Relaxed structures from a DFT study of Se on As's site at the coherent twin boundary on (111) in GaAs (F-43m); a rotation twin

They can include metastable forms, forms that only their symmetry keeps from distorting, and reference structures, such as a clean host or a free molecule. Many lattices were held, and may come from another functional. Learned potentials proposed many of the starting structures, and made any amorphous part.

A periodic cell with the fault and a point defect at one site (119 As, 120 Ga and 1 Se atoms, charge +1), relaxed in r2SCAN:
240
Lattice="12.0318 -6.9465 0 0 13.8931 0 0 0 32.7749" pbc="T T T"
As 6.017 -3.474 2.434
As 10.027 -3.473 2.439
As 4.013 -0.001 2.437
As 8.023 0 2.434
As 2.006 3.475 2.437
As 6.016 3.473 2.439
As 10.026 3.472 2.434
As 0 6.948 2.434
As 4.011 6.947 2.434
As 8.021 6.946 2.434
As 2.006 10.42 2.439
As -0.001 13.892 2.437
Ga 8.021 -4.632 3.248
Ga 2.006 -1.156 3.243
Ga 6.02 -1.16 3.245
Ga 10.028 -1.156 3.248
Ga 0.002 2.315 3.243
Ga 4.01 2.315 3.243
Ga 8.022 2.314 3.248
Ga 2.006 5.793 3.245
Ga 6.015 5.79 3.248
Ga 10.024 5.787 3.245
Ga -0.001 9.262 3.248
Ga 4.013 9.262 3.249
As 8.019 -4.63 5.707
As 12.017 -4.622 5.715
As 6.022 -1.161 5.705
As 10.024 -1.156 5.708
As 4.027 2.325 5.715
As 8.024 2.317 5.708
As 2.005 5.795 5.705
As 6.018 5.791 5.708
As 10.022 5.786 5.704
As 0 9.26 5.707
As 4.011 9.259 5.708
As 2.006 12.717 5.716
Ga 2.006 1.159 6.426
Ga 4.024 -2.321 6.525
Ga 8.025 -2.318 6.533
Ga 6.028 1.15 6.526
Ga 10.027 1.158 6.533
Ga 0.001 4.645 6.525
Ga 4.01 4.646 6.525
Ga 8.018 4.63 6.534
Ga 12.02 4.626 6.526
Ga 2.006 8.108 6.534
Ga 6.017 8.105 6.533
Ga 10.016 8.096 6.525
As 4.027 -2.316 8.997
As 8.023 -2.317 9.004
As 6.023 1.144 8.997
Se 2.006 1.158 9.007
As 10.026 1.158 9.004
As 0.008 4.645 8.997
As 4.002 4.644 8.997
As 8.02 4.63 9.004
As 12.016 4.632 8.997
As 2.005 8.106 9.004
As 6.016 8.104 9.004
As 10.02 8.09 8.997
Ga 8.016 -4.628 9.837
Ga 6.025 -1.163 9.848
Ga 10.021 -1.155 9.837
Ga 8.025 2.319 9.838
Ga 2.005 5.799 9.848
Ga 6.021 5.791 9.838
Ga 10.017 5.783 9.848
Ga 0 9.256 9.838
Ga 4.01 9.255 9.838
Ga 11.945 -4.58 9.866
Ga 4.098 2.366 9.866
Ga 2.006 12.632 9.866
As 6.024 -1.161 12.292
As 10.028 -1.157 12.286
As 2.007 -1.149 12.298
As 0.008 2.312 12.298
As 4.004 2.311 12.298
As 8.022 2.314 12.286
As 12.03 2.316 12.286
As 2.006 5.796 12.292
As 6.015 5.79 12.286
As 10.021 5.786 12.292
As 4.013 9.263 12.286
As 8.021 9.26 12.286
Ga 10.02 -3.47 13.108
Ga 4.025 -0.007 13.115
Ga 8.025 0.001 13.114
Ga 12.029 0.002 13.113
Ga 2.006 3.488 13.115
Ga 6.023 3.477 13.109
Ga 10.026 3.47 13.114
Ga 4.013 6.949 13.114
Ga 8.018 6.947 13.113
Ga 12.021 6.939 13.115
Ga 2.006 10.412 13.109
Ga 6.017 10.416 13.113
As 6.017 -3.475 15.562
As 10.028 -3.474 15.558
As 0.001 0 15.562
As 4.012 0 15.563
As 8.023 0 15.562
As 2.006 3.474 15.563
As 6.015 3.472 15.559
As 10.026 3.472 15.562
As 0 6.947 15.562
As 4.012 6.948 15.562
As 8.02 6.946 15.562
As 2.006 10.421 15.559
Ga 4.012 -2.317 16.382
Ga 8.022 -2.317 16.381
Ga 2.006 1.158 16.382
Ga 6.018 1.157 16.382
Ga 10.027 1.157 16.385
Ga -0.001 4.632 16.382
Ga 4.012 4.632 16.382
Ga 8.021 4.63 16.381
Ga 2.005 8.105 16.381
Ga 6.016 8.104 16.385
Ga 10.025 8.104 16.381
Ga -0.001 11.576 16.382
As 10.026 -5.789 18.832
As 4.01 -2.316 18.833
As 8.022 -2.316 18.832
As 2.005 1.158 18.832
As 6.016 1.157 18.833
As 10.026 1.157 18.835
As 0 4.631 18.832
As 4.011 4.631 18.833
As 8.02 4.63 18.832
As 2.005 8.105 18.832
As 6.015 8.104 18.835
As 0 11.577 18.832
Ga 8.02 -4.631 19.652
Ga 2.004 -1.158 19.651
Ga 6.016 -1.159 19.651
Ga 10.026 -1.159 19.652
Ga -0.001 2.315 19.651
Ga 4.01 2.315 19.651
Ga 8.02 2.315 19.652
Ga 2.005 5.789 19.651
Ga 6.016 5.788 19.652
Ga 10.026 5.788 19.65
Ga 0 9.261 19.652
Ga 4.01 9.262 19.652
As 8.02 -4.632 22.103
As 2.004 -1.159 22.102
As 6.016 -1.159 22.102
As 10.026 -1.159 22.103
As -0.001 2.315 22.102
As 4.01 2.315 22.102
As 8.02 2.315 22.103
As 2.005 5.788 22.102
As 6.015 5.788 22.103
As 10.026 5.788 22.102
As -0.001 9.261 22.103
As 4.01 9.261 22.103
Ga 10.026 -3.474 22.925
Ga -0.001 -0.001 22.925
Ga 4.01 -0.001 22.925
Ga 8.02 -0.001 22.926
Ga 2.004 3.472 22.925
Ga 6.015 3.472 22.926
Ga 10.025 3.473 22.926
Ga -0.001 6.946 22.926
Ga 4.009 6.946 22.926
Ga 8.02 6.946 22.925
Ga 2.004 10.419 22.925
Ga 6.015 10.419 22.926
As 6.015 -3.473 25.393
As 10.026 -3.474 25.393
As -0.001 0 25.393
As 4.01 0 25.393
As 8.021 0 25.393
As 2.005 3.473 25.393
As 6.016 3.473 25.393
As 10.026 3.473 25.393
As 0 6.946 25.394
As 4.01 6.946 25.393
As 8.021 6.946 25.393
As 2.005 10.419 25.393
Ga 8.021 -4.631 26.211
Ga 2.005 -1.158 26.21
Ga 6.016 -1.158 26.211
Ga 10.026 -1.158 26.21
Ga 0 2.315 26.21
Ga 4.011 2.316 26.21
Ga 8.021 2.316 26.211
Ga 2.005 5.789 26.211
Ga 6.016 5.789 26.211
Ga 10.026 5.789 26.211
Ga 0 9.262 26.211
Ga 4.01 9.262 26.211
As 8.021 -4.632 28.665
As 2.005 -1.158 28.665
As 6.016 -1.158 28.666
As 10.026 -1.158 28.665
As 0 2.315 28.665
As 4.01 2.315 28.665
As 8.021 2.315 28.666
As 2.005 5.789 28.666
As 6.016 5.789 28.666
As 10.026 5.788 28.666
As 0 9.262 28.666
As 4.01 9.262 28.665
Ga 10.027 -5.789 29.479
Ga 4.011 -2.316 29.479
Ga 8.022 -2.316 29.48
Ga 2.005 1.158 29.478
Ga 6.016 1.158 29.479
Ga 10.027 1.157 29.478
Ga 0 4.631 29.479
Ga 4.011 4.631 29.479
Ga 8.02 4.63 29.48
Ga 2.005 8.105 29.48
Ga 6.016 8.105 29.478
Ga 0 11.578 29.479
As 10.027 -5.789 31.938
As 4.011 -2.316 31.938
As 8.023 -2.317 31.939
As 2.006 1.158 31.937
As 6.016 1.157 31.938
As 10.027 1.158 31.937
As 0 4.631 31.938
As 4.011 4.631 31.938
As 8.02 4.63 31.939
As 2.005 8.106 31.939
As 6.016 8.104 31.936
As 0 11.578 31.938
Ga 6.017 -3.474 32.749
Ga 0.001 0 32.749
Ga 4.011 0 32.749
Ga 8.022 0 32.75
Ga 2.006 3.473 32.749
Ga 10.027 3.473 32.75
Ga 0 6.947 32.749
Ga 4.011 6.947 32.749
Ga 8.021 6.946 32.749
Ga 10.029 -3.474 32.752
Ga 6.015 3.473 32.751
Ga 2.006 10.422 32.752

A periodic cell with the fault and a point defect at one site (119 As, 120 Ga and 1 Se atoms, charge +1), relaxed in r2SCAN:
240
Lattice="12.0318 -6.9465 0 0 13.8931 0 0 0 32.7749" pbc="T T T"
As 6.018 -3.474 2.436
As 10.025 -3.474 2.436
As 4.011 -0.018 2.441
As 8.03 -0.004 2.433
As 1.99 3.483 2.441
As 6.031 3.482 2.44
As 10.028 3.473 2.436
As 0 6.949 2.436
As 8.021 6.948 2.436
As 12.024 6.942 2.432
As 4.011 6.956 2.433
As 2.004 10.419 2.437
Ga 4.011 2.315 3.146
Ga 12.022 -4.641 3.247
Ga 6.031 -1.161 3.247
Ga 8.031 2.305 3.247
Ga 2.01 5.804 3.247
Ga 6.012 5.802 3.247
Ga 1.992 12.733 3.246
Ga 8.022 -4.631 3.257
Ga 10.034 -1.161 3.257
Ga 10.021 5.786 3.256
Ga 0.001 9.263 3.257
Ga 4.011 9.27 3.257
As 8.019 -4.631 5.713
As 12.023 -4.618 5.704
As 6.008 -1.171 5.704
As 10.025 -1.157 5.712
Se 4.01 2.316 5.713
As 8.028 2.329 5.704
As 12.03 2.317 5.713
As 1.988 5.791 5.704
As 6.029 5.79 5.704
As 10.024 5.79 5.712
As 4.009 9.263 5.712
As 2.011 12.723 5.703
Ga 8.026 -2.317 6.55
Ga 10.03 1.154 6.549
Ga 12.024 4.631 6.549
Ga 2.005 8.112 6.55
Ga 6.013 8.112 6.549
Ga 10.021 8.101 6.549
Ga 12.022 -2.31 6.557
Ga 1.917 1.108 6.577
Ga 6.103 1.107 6.577
Ga 8.027 4.636 6.557
Ga 4.008 4.734 6.578
Ga 4.009 11.569 6.557
As 8.019 -2.315 9.012
As 12.026 -2.313 9.016
As 2.003 1.16 9.022
As 6.011 1.159 9.023
As 10.024 1.158 9.012
As 4.007 4.631 9.023
As 8.02 4.634 9.016
As 12.026 4.632 9.012
As 2.002 8.107 9.012
As 6.012 8.107 9.012
As 10.022 8.105 9.012
As 4.007 11.576 9.016
Ga 12.018 -4.625 9.84
Ga 6.013 -1.168 9.841
Ga 10.019 -1.155 9.841
Ga 4.007 2.316 9.841
Ga 8.027 2.321 9.84
Ga 12.028 2.317 9.839
Ga 1.993 5.796 9.841
Ga 6.021 5.796 9.84
Ga 10.025 5.792 9.841
Ga 4.007 9.259 9.842
Ga 8.017 9.263 9.839
Ga 2.001 12.725 9.84
As 8.017 -4.63 12.286
As 12.028 -4.631 12.287
As 2.001 -1.156 12.287
As 6.013 -1.156 12.287
As 10.023 -1.156 12.288
As 4.007 2.317 12.286
As 8.017 2.315 12.287
As 12.028 2.316 12.287
As 2.002 5.79 12.287
As 6.011 5.79 12.287
As 10.023 5.79 12.288
As 4.007 9.263 12.289
Ga 10.021 -3.472 13.107
Ga 4.006 -0.001 13.106
Ga 8.018 0 13.109
Ga 12.027 0.002 13.108
Ga 1.999 3.475 13.106
Ga 6.014 3.475 13.107
Ga 10.023 3.474 13.107
Ga 4.006 6.949 13.109
Ga 8.017 6.948 13.107
Ga 12.027 6.947 13.108
Ga 2.001 10.42 13.107
Ga 6.012 10.42 13.108
As 12.029 -6.946 15.558
As 6.013 -3.472 15.559
As 10.024 -3.473 15.558
As 4.008 0.001 15.557
As 8.018 0.001 15.559
As 12.029 0.001 15.559
As 2.003 3.474 15.557
As 6.013 3.474 15.557
As 10.024 3.474 15.558
As 4.008 6.947 15.559
As 8.018 6.947 15.558
As 2.003 10.421 15.558
Ga 10.024 -5.788 16.377
Ga 4.008 -2.315 16.377
Ga 8.018 -2.315 16.377
Ga 12.029 -2.315 16.377
Ga 2.002 1.158 16.376
Ga 6.013 1.158 16.377
Ga 10.024 1.158 16.377
Ga 4.008 4.631 16.377
Ga 8.018 4.631 16.377
Ga 12.029 4.632 16.377
Ga 2.002 8.105 16.377
Ga 6.013 8.105 16.377
As 10.026 -5.789 18.83
As 4.01 -2.316 18.83
As 8.021 -2.316 18.83
As 2.005 1.158 18.829
As 6.016 1.157 18.829
As 10.026 1.158 18.83
As 0 4.631 18.83
As 4.01 4.631 18.829
As 8.021 4.631 18.829
As 2.005 8.105 18.83
As 6.016 8.104 18.83
As 0 11.577 18.83
Ga 8.021 -4.631 19.647
Ga 2.005 -1.158 19.646
Ga 6.015 -1.158 19.647
Ga 10.026 -1.158 19.647
Ga 0 2.315 19.647
Ga 4.01 2.315 19.647
Ga 8.02 2.315 19.647
Ga 2.005 5.789 19.647
Ga 6.015 5.788 19.647
Ga 10.026 5.789 19.647
Ga -0.001 9.262 19.647
Ga 4.01 9.262 19.647
As 8.023 -4.632 22.101
As 2.007 -1.158 22.1
As 6.018 -1.159 22.1
As 10.029 -1.158 22.1
As 0.002 2.315 22.1
As 4.013 2.315 22.1
As 8.024 2.315 22.1
As 2.008 5.788 22.1
As 6.018 5.788 22.1
As 10.029 5.788 22.1
As 0.002 9.261 22.101
As 4.013 9.261 22.1
Ga 6.018 -3.474 22.922
Ga 10.029 -3.474 22.921
Ga 0.002 -0.001 22.922
Ga 4.012 -0.001 22.921
Ga 8.023 -0.001 22.922
Ga 2.007 3.472 22.921
Ga 6.018 3.472 22.921
Ga 10.028 3.472 22.922
Ga 0.002 6.945 22.922
Ga 4.013 6.946 22.922
Ga 8.023 6.945 22.921
Ga 2.007 10.419 22.921
As 6.02 -3.474 25.392
As 10.031 -3.474 25.391
As 0.004 -0.001 25.392
As 4.015 -0.001 25.391
As 8.026 -0.001 25.392
As 2.009 3.473 25.391
As 6.02 3.473 25.391
As 10.031 3.473 25.391
As 0.004 6.946 25.391
As 4.015 6.946 25.392
As 8.026 6.946 25.391
As 2.01 10.419 25.391
Ga 8.026 -4.632 26.207
Ga 2.01 -1.158 26.207
Ga 6.02 -1.159 26.207
Ga 10.032 -1.159 26.208
Ga 0.005 2.315 26.207
Ga 4.015 2.315 26.206
Ga 8.026 2.315 26.207
Ga 2.01 5.788 26.207
Ga 6.021 5.788 26.207
Ga 10.031 5.788 26.208
Ga 0.005 9.261 26.207
Ga 4.015 9.262 26.208
As 8.025 -4.632 28.663
As 2.009 -1.159 28.664
As 6.02 -1.159 28.664
As 10.031 -1.159 28.665
As 0.003 2.315 28.664
As 4.014 2.315 28.662
As 8.026 2.315 28.664
As 2.009 5.788 28.664
As 6.02 5.788 28.664
As 10.03 5.788 28.665
As 0.004 9.261 28.663
As 4.014 9.262 28.665
Ga 10.03 -5.789 29.476
Ga 4.015 -2.315 29.478
Ga 8.025 -2.317 29.476
Ga 2.009 1.157 29.473
Ga 6.02 1.158 29.474
Ga 10.032 1.157 29.476
Ga 0.005 4.63 29.478
Ga 4.015 4.63 29.474
Ga 8.024 4.63 29.477
Ga 2.009 8.104 29.476
Ga 6.02 8.105 29.476
Ga 0.004 11.577 29.476
As 10.027 -5.789 31.936
As 4.013 -2.316 31.94
As 8.025 -2.317 31.936
As 2.006 1.157 31.935
As 6.021 1.156 31.936
As 10.031 1.157 31.936
As 0.003 4.631 31.94
As 4.013 4.633 31.936
As 8.024 4.63 31.94
As 2.007 8.106 31.936
As 6.019 8.105 31.936
As 0.001 11.577 31.936
Ga 4.014 0.003 32.743
Ga 8.027 -0.002 32.747
Ga 2.01 3.472 32.744
Ga 6.016 3.472 32.742
Ga 4.013 6.95 32.747
Ga 0 13.892 32.746
Ga 6.02 -3.473 32.75
Ga 10.029 -3.475 32.751
Ga 10.029 3.472 32.751
Ga 0.004 6.947 32.75
Ga 8.023 6.947 32.75
Ga 2.007 10.421 32.751

A periodic cell with the fault and a point defect at one site (119 As, 120 Ga and 1 Se atoms, charge +1), relaxed in r2SCAN:
240
Lattice="12.0318 -6.9465 0 0 13.8931 0 0 0 32.7749" pbc="T T T"
As 6.016 -3.473 2.438
As 10.027 -3.475 2.438
As 0 -0.001 2.436
As 4.011 -0.002 2.437
As 8.022 -0.001 2.436
As 2.005 3.472 2.436
As 6.017 3.473 2.436
As 10.027 3.472 2.438
As 0.001 6.945 2.438
As 4.011 6.946 2.436
As 8.021 6.945 2.438
As 2.006 10.419 2.438
Ga 8.022 -4.632 3.249
Ga 2.005 -1.158 3.249
Ga 6.017 -1.158 3.249
Ga 10.027 -1.159 3.249
Ga 0.001 2.313 3.249
Ga 4.011 2.315 3.244
Ga 8.021 2.314 3.249
Ga 2.007 5.788 3.249
Ga 6.016 5.788 3.249
Ga 10.027 5.788 3.248
Ga 0.001 9.261 3.25
Ga 4.012 9.261 3.249
As 8.022 -4.632 5.708
As 2.006 -1.158 5.71
As 6.016 -1.158 5.71
As 10.026 -1.158 5.708
As 0 2.315 5.709
As 4.011 2.315 5.706
As 8.022 2.315 5.709
As 2.006 5.788 5.71
As 6.017 5.788 5.71
As 10.028 5.789 5.707
As 0 9.261 5.708
As 4.011 9.26 5.708
Ga 10.027 -5.789 6.526
Ga 8.022 -2.317 6.526
Ga 2.007 1.158 6.521
Ga 6.016 1.158 6.522
Ga 10.028 1.157 6.527
Ga -0.001 4.632 6.523
Ga 4.011 4.63 6.522
Ga 8.024 4.631 6.523
Ga 2.006 8.105 6.526
Ga 6.017 8.105 6.526
Ga 0 11.576 6.526
Ga 4.012 11.575 6.523
As 10.025 -5.789 9.001
As 8.022 -2.318 9.001
As 12.024 -2.311 8.998
As 1.989 1.148 9.007
As 6.031 1.148 9.008
As 10.028 1.157 9.001
As 4.01 4.648 9.008
As 8.029 4.635 8.998
As 2.005 8.105 9.001
As 6.017 8.104 9.001
As 0 11.576 9.001
As 4.011 11.568 8.998
Ga 4.009 2.314 9.715
Ga 8.021 -4.632 9.823
Ga 12.021 -4.621 9.815
Ga 6.012 -1.173 9.815
Ga 10.02 -1.155 9.824
Ga 8.031 2.326 9.815
Ga 1.99 5.792 9.815
Ga 6.03 5.791 9.815
Ga 10.032 5.792 9.824
Ga 0 9.261 9.823
Ga 4.011 9.254 9.824
Ga 2.009 12.72 9.815
As 8.022 -4.631 12.278
As 12.026 -4.644 12.271
As 6.031 -1.159 12.271
As 10.028 -1.159 12.278
Se 4.011 2.315 12.279
As 8.029 2.303 12.271
As 2.013 5.801 12.271
As 6.009 5.802 12.271
As 10.027 5.789 12.278
As 0 9.262 12.279
As 4.011 9.263 12.279
As 1.992 12.735 12.271
Ga 10.022 -3.47 13.11
Ga 4.012 -0.101 13.14
Ga 8.03 -0.005 13.118
Ga 12.026 0.002 13.11
Ga 1.92 3.522 13.139
Ga 6.105 3.524 13.14
Ga 10.032 3.477 13.11
Ga 8.028 6.949 13.11
Ga 12.025 6.941 13.117
Ga 4.011 6.956 13.118
Ga 2.006 10.413 13.11
Ga 6.016 10.413 13.11
As 6.018 -3.474 15.56
As 10.026 -3.475 15.56
As 4.012 0.009 15.573
As 8.028 -0.004 15.564
As 2.013 3.47 15.573
As 6.009 3.469 15.573
As 10.028 3.472 15.56
As 0.001 6.949 15.56
As 8.021 6.948 15.56
As 12.027 6.944 15.564
As 4.011 6.954 15.564
As 2.004 10.42 15.56
Ga 10.024 -5.788 16.387
Ga 8.022 -2.319 16.387
Ga 12.024 -2.311 16.383
Ga 1.993 1.151 16.39
Ga 6.03 1.15 16.39
Ga 10.03 1.159 16.387
Ga 4.011 4.647 16.389
Ga 8.029 4.635 16.383
Ga 2.003 8.107 16.387
Ga 6.019 8.106 16.387
Ga 0 11.575 16.387
Ga 4.011 11.569 16.383
As 10.026 -5.788 18.836
As 4.011 -2.313 18.832
As 8.022 -2.316 18.836
As 2.005 1.158 18.837
As 6.016 1.158 18.837
As 10.028 1.158 18.836
As 0.001 4.631 18.832
As 4.01 4.632 18.837
As 8.02 4.631 18.832
As 2.005 8.106 18.836
As 6.016 8.106 18.836
As 0 11.577 18.836
Ga 8.021 -4.631 19.657
Ga 12.03 -4.631 19.655
Ga 6.017 -1.159 19.655
Ga 10.027 -1.158 19.654
Ga 4.011 2.316 19.655
Ga 8.023 2.316 19.655
Ga 2.004 5.791 19.655
Ga 6.017 5.79 19.655
Ga 10.026 5.789 19.654
Ga 0 9.263 19.658
Ga 4.011 9.263 19.654
Ga 2.004 12.734 19.655
As 8.021 -4.631 22.106
As 2.005 -1.158 22.104
As 6.015 -1.158 22.104
As 10.027 -1.158 22.104
As 0 2.317 22.104
As 4.01 2.316 22.104
As 8.021 2.316 22.104
As 2.004 5.79 22.105
As 6.016 5.79 22.104
As 10.026 5.789 22.104
As 0 9.263 22.106
As 4.01 9.263 22.104
Ga 6.015 -3.473 22.93
Ga 10.026 -3.473 22.929
Ga -0.001 0.001 22.928
Ga 4.01 0 22.928
Ga 8.021 0 22.928
Ga 12.03 0.001 22.93
Ga 2.005 3.474 22.929
Ga 6.015 3.474 22.929
Ga 10.026 3.474 22.93
Ga 4.01 6.947 22.928
Ga 8.021 6.947 22.93
Ga 2.005 10.42 22.93
As 6.016 -3.474 25.395
As 10.027 -3.473 25.395
As 0 0 25.394
As 4.011 0 25.394
As 8.021 0 25.394
As 2.005 3.474 25.394
As 6.016 3.473 25.394
As 10.027 3.473 25.395
As 0 6.947 25.395
As 4.011 6.946 25.394
As 8.022 6.946 25.395
As 2.006 10.42 25.395
Ga 8.022 -4.631 26.214
Ga 2.006 -1.158 26.214
Ga 6.016 -1.158 26.214
Ga 10.027 -1.158 26.214
Ga 0.001 2.316 26.214
Ga 4.011 2.316 26.213
Ga 8.022 2.316 26.214
Ga 2.006 5.789 26.214
Ga 6.017 5.789 26.214
Ga 10.028 5.789 26.214
Ga 0.001 9.262 26.214
Ga 4.011 9.262 26.214
As 8.021 -4.632 28.667
As 2.006 -1.159 28.667
As 6.016 -1.159 28.667
As 10.026 -1.159 28.667
As 0 2.315 28.667
As 4.011 2.314 28.666
As 8.021 2.314 28.667
As 2.006 5.788 28.667
As 6.016 5.788 28.667
As 10.027 5.788 28.667
As 0 9.261 28.667
As 4.011 9.261 28.667
Ga 10.027 -5.79 29.482
Ga 4.011 -2.317 29.482
Ga 8.021 -2.317 29.483
Ga 2.006 1.157 29.482
Ga 6.016 1.157 29.482
Ga 10.027 1.157 29.482
Ga 0 4.63 29.482
Ga 4.011 4.63 29.482
Ga 8.022 4.63 29.482
Ga 2.005 8.103 29.483
Ga 6.016 8.103 29.482
Ga 0.001 11.577 29.482
As 10.027 -5.79 31.939
As 8.022 -2.317 31.939
As 2.006 1.156 31.938
As 6.016 1.156 31.939
As 10.027 1.156 31.939
As 0 4.63 31.939
As 4.011 4.63 31.939
As 8.022 4.63 31.939
As 2.006 8.103 31.939
As 6.016 8.103 31.939
As 0 11.576 31.939
As 4.011 11.576 31.939
Ga 6.017 -3.474 32.754
Ga 10.027 -3.475 32.754
Ga 0.001 -0.001 32.752
Ga 4.011 -0.001 32.752
Ga 8.022 -0.001 32.752
Ga 2.006 3.472 32.752
Ga 6.017 3.472 32.752
Ga 10.027 3.472 32.754
Ga 0.001 6.945 32.754
Ga 4.011 6.945 32.752
Ga 8.022 6.945 32.754
Ga 2.006 10.419 32.754
